Relaxed structures: amorphous Sb5Te56S39

A learned potential made each cell by melting and quenching, and DFT then relaxed it at 0 K.

A cell of the glass, with its volume free (S39Sb4Te56), relaxed in r2SCAN+rVV10:
99
Lattice="14.6634 0 0 0 14.6634 0 0 0 14.6634" pbc="T T T"
Te 2.476 7.996 0.128
Te 4.137 11.027 0.161
Te 5.542 13.461 0.363
Te 0.961 0.591 0.534
Te 3.735 3.258 0.522
S 0.144 8.65 0.571
S 7.99 2.525 1.213
S 2.151 11.935 1.203
S 8.839 12.796 1.216
S 10.932 12.754 1.422
S 9.936 2.667 1.58
Te 6.276 7.983 1.909
Te 6.938 5.131 2.113
S 8.181 11.052 2.092
S 3.813 5.034 2.183
Te 12.48 0.507 2.499
Te 1.204 5.964 2.584
S 13.274 6.614 2.601
S 13.949 11.549 2.694
Te 9.967 5.334 2.76
Sb 1.413 10.328 2.992
Te 4.525 13.933 3.046
S 6.614 0.386 3.208
Te 11.918 9.505 3.249
S 10.407 1.424 3.273
S 12.294 5.308 3.794
Te 9.482 7.86 4.029
S 7.674 11.573 4.019
Te 14.304 1.95 4.191
Te 4.127 7.859 4.198
Te 5.244 11.467 4.272
S 6.759 4.961 4.509
S 10.897 11.054 4.625
S 13.845 8.754 4.783
Te 1.271 13.853 4.808
Sb 4.223 4.719 4.876
S 2.256 11.559 5.005
Te 13.288 12.643 5.016
S 4.127 2.222 5.169
Te 1.029 4.923 5.166
Sb 6.53 1.801 5.272
Te 5.966 8.453 6.144
Te 12.221 1.741 6.189
Te 10.844 7.085 6.34
Te 2.003 7.329 6.492
Te 13.714 10.33 6.55
Te 8.856 14.188 6.524
S 6.495 14.473 6.826
S 9.228 3.506 7.167
S 12.65 13.025 7.576
Te 4.031 9.822 7.691
Te 12.81 4.59 7.796
Te 4.365 5.253 7.773
Te 13.912 0.403 7.989
S 9.306 7.786 8.048
S 6.09 3.524 8.124
Te 9.84 1.384 8.34
S 3.682 13.595 8.303
Te 0.637 3.468 8.378
S 7.939 4.442 8.405
S 13.148 6.93 8.703
Te 10.057 9.99 8.755
Sb 7.509 11.394 8.779
Te 0.8 7.242 9.112
S 1.836 13.418 9.125
Te 1.276 11.006 9.368
S 4.127 8.434 9.679
S 8.996 12.978 10.079
Te 6.253 0.934 10.298
S 7.073 9.565 10.407
Te 5.114 13.007 10.36
Te 3.47 2.474 10.565
Te 12.456 0.289 10.884
S 5.112 9.663 11
Te 12.764 12.182 10.97
Te 0.803 3.509 11.188
Te 12.295 3.796 11.253
S 1.856 10.82 11.65
Te 10.981 6.571 11.765
S 14.414 7.677 12.028
Te 9.367 2.639 12.078
Te 10.169 9.369 12.156
Te 1.971 6.64 12.393
Te 8.88 12.4 12.423
S 3.562 1.322 12.675
S 6.495 12.247 12.682
Te 1.786 14.215 12.773
Te 6.927 1.429 12.939
Te 14.518 11.62 12.985
Te 8.627 5.471 13.144
S 4.765 6.79 13.282
Te 10.907 0.308 13.362
Te 5.57 4.551 13.367
Te 12.359 3.143 13.901
Te 13.099 7.198 13.993
Te 7.524 8.177 14.007
S 11.687 12.532 14.2
Te 0.495 3.231 14.532
S 9.757 9.085 14.547

A cell of the glass, with its volume free (S39Sb6Te56), relaxed in r2SCAN+rVV10:
101
Lattice="14.689 0 0 0 14.689 0 0 0 14.689" pbc="T T T"
S 11.695 1.431 0.138
Te 11.753 5.191 0.228
Te 5.071 2.598 0.639
S 4.257 10.31 0.799
Te 3.514 5.259 0.903
Te 14.331 6.234 0.952
S 8.867 3.167 1.3
Te 6.056 6.537 1.348
Te 0.675 10.909 1.348
S 0.295 0.322 1.541
Te 13.617 13.007 1.501
Te 9.979 6.829 1.569
S 1.659 3.409 1.726
S 8.545 10.959 1.71
S 11.713 1.104 2.129
Te 8.682 13.453 2.062
S 7.97 1.66 2.336
Te 2.348 7.195 2.608
Te 12.585 8.331 2.848
Sb 5.456 11.914 2.901
Te 3.026 1.999 3.023
Te 13.037 2.911 3.093
S 7.253 10.222 3.134
S 11.256 4.496 3.519
Te 0.197 9.695 3.8
Te 5.482 7.177 3.978
S 3.687 10.858 4.322
S 3.835 3.863 4.436
S 11.654 12.888 4.426
Te 10.578 9.561 4.451
Te 2.555 12.974 4.455
Te 7.124 2.853 4.735
Te 1.839 5.196 4.833
Te 7.984 6.127 4.782
Te 9.193 13.337 4.779
S 14.59 0.73 5.24
Te 9.778 1.915 5.283
S 6.328 12.794 5.261
S 10.707 4.335 5.528
Te 4.662 14.478 5.712
S 9.476 7.8 5.808
S 13.892 6.26 6.298
S 12.935 0.76 6.437
Te 12.505 12.877 6.678
Te 13.381 3.972 6.786
Te 1.707 0.96 6.872
Te 12.273 9.847 6.857
S 6.949 3.719 7.074
Te 1.08 12.076 7.093
S 4.394 6.76 7.158
Te 2.486 8.19 7.23
Te 1.477 3.7 7.427
Te 6.304 10.06 7.517
Te 9.119 10.206 7.605
Te 9.618 1.289 7.977
S 3.311 11.58 8.069
Te 6.596 1.644 8.255
S 4.08 2.242 8.45
Te 0.664 6.6 8.598
Te 10.505 4.48 8.759
Te 14.478 10.196 8.903
Te 6 7.674 9.039
Te 11.295 7.076 9.232
Te 9.672 12.605 9.176
S 3.638 13.112 9.395
Te 6.882 12.641 9.662
S 12.541 0.62 10.147
Te 8 4.486 10.251
Te 0.1 14.251 10.315
Te 3.818 3.371 10.528
S 2.415 6.437 10.575
Te 0.53 3.324 10.845
Sb 3.498 8.667 10.826
S 2.426 12.748 10.985
S 9.484 0.585 11.064
Te 8.014 8.749 11.108
S 10.663 11.414 11.073
Te 12.518 2.554 11.603
S 4.306 1.289 11.681
Te 14.066 10.35 11.758
Te 11.652 6.39 11.899
Te 7.406 14.512 11.862
Te 8.623 6.322 12.25
S 5.061 11.068 12.201
S 1.333 9.286 12.62
S 4.459 7.622 12.838
Te 14.186 13.262 12.848
Sb 10.72 13.168 12.867
S 1.141 4.027 13.039
Te 0.816 6.556 13.002
Te 11.435 9.259 13.517
S 8.254 12.89 13.46
Te 8.377 2.982 13.631
S 6.149 3.996 13.553
Sb 3.239 11.826 13.682
Sb 3.07 1.133 13.778
Sb 5.931 9.366 13.811
Te 14.091 1.335 14.028
S 4.446 13.901 14.442
S 9.354 8.343 14.46
S 11.216 11.431 14.635

A cell of the glass, with its volume free (S39Sb4Te56), relaxed in r2SCAN+rVV10:
99
Lattice="14.7216 0 0 0 14.7216 0 0 0 14.7216" pbc="T T T"
Te 4.973 5.882 0.127
S 7.702 11.249 0.281
Te 8.74 3.853 0.826
Te 9.658 7.78 0.933
Te 7.132 9.042 0.945
Te 3.978 10.42 0.925
Te 1.282 0.326 1.241
S 11.512 12.528 1.199
S 12.894 6.584 1.4
Te 13.929 2.112 1.542
Te 2.624 5.261 1.64
Te 4.526 13.103 1.955
S 6.361 5.882 2.311
Te 0.094 10.372 2.302
S 10.563 11.291 2.523
Te 14.662 7.446 2.607
Te 11.172 4.076 2.722
Te 8.304 12.217 2.79
Te 9.379 1.946 2.862
S 0.542 13.299 2.905
S 5.15 0.891 3.136
S 0.138 3.437 3.362
S 6.118 4.169 3.376
Te 3.01 9.185 3.532
Te 2.712 12.941 4.096
S 11.075 7.621 4.209
Sb 3.082 1.464 4.339
Te 3.885 4.405 4.371
Te 9.394 5.934 4.464
Te 5.205 7.766 4.57
S 7.473 8.951 4.736
S 14.082 8.517 4.778
Te 12.989 3.806 4.918
Te 12.2 14.466 4.956
S 9.094 13.193 5.077
Sb 6.225 0.268 5.497
Te 12.725 11.744 5.492
S 5.152 12.635 5.62
Te 14.579 0.579 6.127
Sb 12.575 6.977 6.083
S 8.155 7.643 6.1
S 10.293 4.848 6.348
S 4.251 1.3 6.521
S 1.307 4.861 6.512
Te 9.714 11.344 6.467
S 4.474 8.578 6.689
Te 9.926 1.707 6.904
Te 1.655 12.567 7.337
S 11.696 8.878 7.453
S 4.342 12.61 7.502
S 7.386 11.407 7.579
S 13.8 11.832 7.613
Te 7.859 3.475 7.723
S 0.8 8.398 8.091
Te 5.907 7.149 8.261
Te 6.973 14.297 8.404
Te 1.044 3.675 8.464
Te 2.41 10.061 8.524
S 9.381 14.673 8.46
Te 13.41 0.16 8.626
S 6.589 1.951 9.123
S 13.222 6.41 9.208
Te 12.155 2.523 9.262
Sb 13.255 8.951 9.364
Te 7.696 10.135 9.585
S 4.121 6.933 9.897
Te 11.207 12.102 9.886
Te 3.448 3.663 10.066
Te 10.168 5.922 10.071
Te 3.363 0.951 10.268
Te 0.502 5.927 10.472
Te 7.436 5.643 10.564
S 1.618 10.412 10.854
S 13.944 2.318 11.071
Te 10.6 8.423 11.144
S 12.132 13.869 11.301
Te 8.786 11.955 11.352
Te 4.631 8.774 11.513
Te 2.697 12.376 11.747
Te 7.837 0.923 11.824
S 14.467 8.016 12.099
S 1.989 0.753 12.289
S 13.833 13.23 12.273
Te 14.061 4.24 12.438
Te 6.388 3.204 12.689
Te 6.975 7.555 12.698
S 3.045 6.444 12.933
Te 13.164 10.972 13.029
Te 5.072 11.654 13.07
Te 12.379 7.699 13.216
Te 10.663 3.021 13.586
Te 2.614 2.456 13.89
S 9.178 6.155 13.953
S 11.102 11.747 14.065
S 1.55 6.224 14.186
Te 8.58 14.584 14.193
S 10.903 0.842 14.401
Te 1.288 10.726 14.606
Te 5.139 1.738 14.675

A cell of the glass, with its volume free (S39Sb6Te56), relaxed in r2SCAN+rVV10:
101
Lattice="14.7224 0 0 0 14.7224 0 0 0 14.7224" pbc="T T T"
S 1.323 6.442 0.022
Te 11.698 14.094 0.066
S 9.89 12.433 0.183
S 9.272 6.778 0.332
Te 5.733 12.385 0.258
Te 4.416 8.962 0.396
Te 4.179 1.473 0.55
Te 11.246 10.119 0.584
Te 8.482 9.16 0.823
Te 1.171 2.924 1.147
S 12.344 7.835 1.062
Te 13.615 4.589 1.429
Te 8.369 0.888 1.508
Te 11.646 2.7 1.725
S 6.048 8.097 1.796
Te 3.8 13.707 1.866
S 8.778 5.751 2.043
Te 1.928 7.344 2.345
Te 6.25 2.562 2.433
Te 3.657 5.093 2.53
Te 0.186 10.784 2.569
Te 7.554 11.53 2.565
Te 12.909 7.853 3.379
Sb 14.078 14.101 3.468
S 9.476 6.74 3.687
Te 11.205 10.522 3.838
Te 2.63 10.886 3.753
S 1.727 14.67 3.92
Te 10.432 13.287 3.975
S 13.427 1.744 4.131
S 11.36 6.071 4.144
Te 5.788 14.152 4.232
Sb 1.1 2.402 4.345
S 8.034 3.366 4.338
Te 5.55 5.915 4.3
S 9.325 1.832 4.45
S 3.007 8.651 4.501
Te 6.832 9.689 4.502
S 0.066 5.067 5.019
Te 4.485 2.018 5.529
S 13.937 13.05 5.707
Te 8.444 0.128 6.04
Te 4.898 12.339 6.083
Te 0.255 8.52 6.335
Te 10.412 9.612 6.436
Te 11.786 13.906 6.364
Te 11.519 3.531 6.591
Te 8.016 11.119 6.57
Te 4.769 4.622 6.653
S 6.767 7.382 7
Te 2.341 6.439 7.059
Te 14.297 4.38 7.219
Te 1.81 10.807 7.23
Te 0.831 1.86 7.253
Te 7.663 2.396 7.709
S 10.842 5.746 7.841
Te 2.924 13.684 7.777
Sb 5.165 8.97 7.912
Te 4.971 1.092 8.145
S 13.323 8.479 8.122
S 11.013 2.156 8.337
Te 12.435 10.737 8.323
S 9.182 13.031 8.812
S 3.454 7.428 8.935
Sb 8.296 7.751 9.077
Te 13.225 0.272 9.188
Te 0.417 10.958 9.662
S 8.297 1.335 9.857
S 7.873 5.43 9.861
Te 7.174 12.597 9.894
Sb 2.533 3.533 10.002
Te 10.251 4.926 9.973
S 6.393 9.023 10.059
S 13.466 4.163 10.172
Te 0.85 13.769 10.175
S 14.649 5.858 10.395
S 6.753 0.339 10.621
Te 11.463 13.517 10.911
S 4.711 3.333 11.162
S 1.501 1.71 11.312
S 1.567 5.318 11.501
S 10.038 10.642 11.539
Te 12.103 7.467 11.597
S 13.308 9.492 11.928
Te 9.391 8.296 12.008
Te 3.268 10.689 12.054
S 9.937 2.497 12.444
Te 13.971 2.554 12.388
Te 4.423 13.104 12.439
Te 8.52 12.139 12.606
S 12.921 13.194 12.924
S 8.01 2.666 13.123
S 5.207 7.737 13.104
S 1.246 11.522 13.166
Te 4.142 4.065 13.4
S 1.638 8.075 13.573
Te 6.288 5.751 13.82
S 7.56 0.843 13.945
Te 11.462 3.849 13.881
Sb 14.564 9.724 14.126
Te 14.704 0.799 14.524

A cell of the glass, with its volume free (S39Sb4Te56), relaxed in r2SCAN+rVV10:
99
Lattice="14.803 0 0 0 14.803 0 0 0 14.803" pbc="T T T"
Te 6.715 9.929 0.043
Sb 11.397 13.248 0.096
Te 9.072 2.069 0.235
Te 13.134 2.2 0.241
Te 2.874 3.994 0.169
S 12.178 6.263 0.419
Te 6.34 12.71 0.422
Te 0.349 8.181 0.615
Te 5.707 1.382 0.747
Te 2.499 10.421 0.719
Te 10.391 7.916 0.844
S 3.422 0.435 1.003
S 9.675 11.823 1.273
S 1.219 4.824 1.785
S 4.03 7.393 1.769
Te 13.153 9.689 1.825
S 8.344 13.257 1.808
Te 9.274 4.311 1.86
Te 5.135 4.966 2.299
S 13.466 13.372 2.271
Te 6.234 8.981 2.661
S 6.052 2.446 2.805
Te 4.539 11.851 2.82
S 2.726 7.906 3.246
Te 3.418 14.466 3.246
S 0.03 1.672 3.525
Te 0.495 12.439 3.578
Te 11.689 14.313 3.647
S 8.119 10.31 3.738
S 9.752 2.686 3.806
Te 1.571 3.549 3.777
S 12.955 2.449 3.87
Te 10.001 7.947 4.318
Te 14.261 9.905 4.302
S 10.914 12.221 4.57
S 2.99 10.975 4.697
Te 11.354 5.62 4.799
Te 4.477 5.219 5.077
Te 13.956 6.468 5.078
Te 4.203 7.967 5.239
S 6.931 0.647 5.404
Te 7.22 11.759 5.404
Te 8.157 2.866 5.537
Te 4.318 1.882 6.13
Te 12.611 2.363 6.326
Te 3.047 12.705 6.388
Te 10.477 0.71 6.746
Te 10.335 9.213 6.843
Te 11.284 12.627 6.947
S 7.572 6.058 7.217
S 7.06 14.492 7.172
Te 13.805 13.841 7.268
Te 2.148 3.039 7.372
Te 13.869 7.607 7.552
Te 7.85 10.195 7.665
Te 0.824 11.794 8.013
Te 5.663 7.427 8.129
S 1.166 0.949 8.162
S 3.93 5.769 8.181
Te 9.526 6.348 8.575
Te 5.146 0.785 8.667
S 0.054 5.836 8.894
Te 5.03 11.641 8.957
Te 3.184 9.575 9.106
S 6.534 2.596 9.322
S 9.713 4.081 9.482
Te 12.813 2.854 9.79
S 9.065 0.456 10.071
S 13.535 5.15 10.284
S 11.481 12.625 10.307
Te 0.358 1.498 10.38
Te 4.275 4.465 10.509
S 12.118 9.407 10.631
Te 14.141 10.881 10.839
S 7.573 9.158 11.088
Te 6.162 7.118 11.207
S 8.786 4.001 11.314
S 5.703 14.433 11.322
Te 6.315 11.195 11.449
Sb 7.561 1.749 11.52
Te 11.105 14.774 11.463
Te 1.966 5.734 11.731
S 0.568 8.922 11.654
Te 1.98 12.552 11.84
Sb 10.58 10.889 11.881
Sb 2.892 9.725 12.032
Te 3.842 0.907 12.12
S 4.843 3.082 12.628
S 13.4 14.013 12.954
S 1.297 3.815 13.117
S 9.652 13.791 13.114
S 14.349 0.979 13.347
Te 11.046 2.876 13.287
S 2.944 7.089 13.338
S 12.149 11.164 13.757
S 13.434 7.113 13.904
Te 6.254 6.48 14.038
Te 8.971 6.028 14.05
Te 1.062 12.442 14.492

A cell of the glass, with its volume free (S39Sb6Te56), relaxed in r2SCAN+rVV10:
101
Lattice="14.7585 0 0 0 14.7585 0 0 0 14.7585" pbc="T T T"
S 2.817 7.712 0.095
Te 6.514 5.644 0.745
S 10.354 13.714 0.916
Te 4.965 1.391 1.046
Sb 13.306 1.579 0.977
S 14.138 12.727 1.133
S 13.361 4.064 1.21
Te 3.652 11.231 1.289
Te 0.975 4.446 1.431
Te 1.088 8.956 1.422
Te 7.403 10.504 1.355
Sb 1.405 14.037 1.775
Te 11.309 10.934 1.882
Te 12.351 8.342 2.402
Te 9.099 2.269 2.54
Te 6.441 3.26 2.624
S 5.669 11.73 2.558
S 3.848 4.48 2.745
S 6.995 7.121 2.721
Te 8.777 14.197 2.702
S 0.144 1.145 2.806
S 10.407 5.216 3.32
Te 4.038 0.551 3.528
Te 14.416 11.025 3.501
Te 9.079 10.742 3.61
Te 2.804 7.415 3.716
S 1.293 12.791 3.982
S 12.136 1.976 4.234
Te 2.903 3.176 4.415
Te 7.652 5.635 4.505
Te 11.31 7.74 4.903
S 12.297 13.433 5.021
Te 11.483 4.121 5.107
S 2.843 9.393 5.123
Te 14.451 5.23 5.182
Te 10.598 0.329 5.442
S 2.098 5.934 5.49
Te 6.586 9.86 5.502
Te 3.68 12.285 5.529
Te 0.509 9.63 5.82
Te 7.068 14.557 5.878
Te 5.26 5.776 6.108
Te 8.085 2.361 6.198
S 4.581 3.51 6.248
S 12.258 9.525 6.291
S 3.472 14.49 6.422
Te 10.477 11.293 6.555
Sb 14.356 14.025 6.601
S 5.833 11.783 6.767
S 8.935 13.647 7.144
S 13.852 6.391 7.244
Te 8.602 9.313 7.395
S 13.405 1.405 7.516
S 11.461 0.905 7.75
Te 10.768 5.962 8.047
S 8.276 5.783 8.098
S 13.438 12.352 8.149
S 2.082 1.97 8.409
S 2.515 7.917 8.38
Te 2.089 14.324 8.626
S 3.255 9.737 8.817
Te 7.059 2.757 8.856
S 5.669 0.854 9.019
Te 0.104 5.029 9.082
Te 13.211 9.081 9.444
Te 10.602 8.212 9.687
Sb 6.342 8.334 9.807
Te 1.399 11.015 9.938
Te 12.172 13.562 9.901
S 7.659 6.183 10.008
Te 10.704 3.356 10.362
Te 8.908 11.67 10.443
Te 1.478 7.033 10.492
S 4.326 4.308 10.607
Sb 3.082 2.137 10.702
S 4.982 12.653 10.682
Te 6.849 14.037 10.697
S 1.083 14.531 11.189
S 7.363 10.051 11.31
S 1.081 3.436 11.498
Te 10.259 0.812 11.569
S 13.58 8.639 11.798
Sb 14.282 1.527 11.876
S 5.338 7.337 11.879
Te 12.125 4.959 12.045
Te 13.622 12.494 12.04
Te 2.516 9.871 12.213
S 6.478 2.362 12.804
Te 12.066 10.28 12.86
Te 4.594 3.932 12.969
S 8.15 3.527 13.258
Te 4.805 11.844 13.279
Te 9.356 8.116 13.411
Te 9.488 12.629 13.374
Te 1.747 5.784 13.818
Te 6.517 8.166 13.862
Te 6.934 13.691 13.926
S 0.414 1.281 14.172
Te 9.578 1.823 14.178
Te 10.64 5.856 14.261
Te 0.789 11.208 14.29
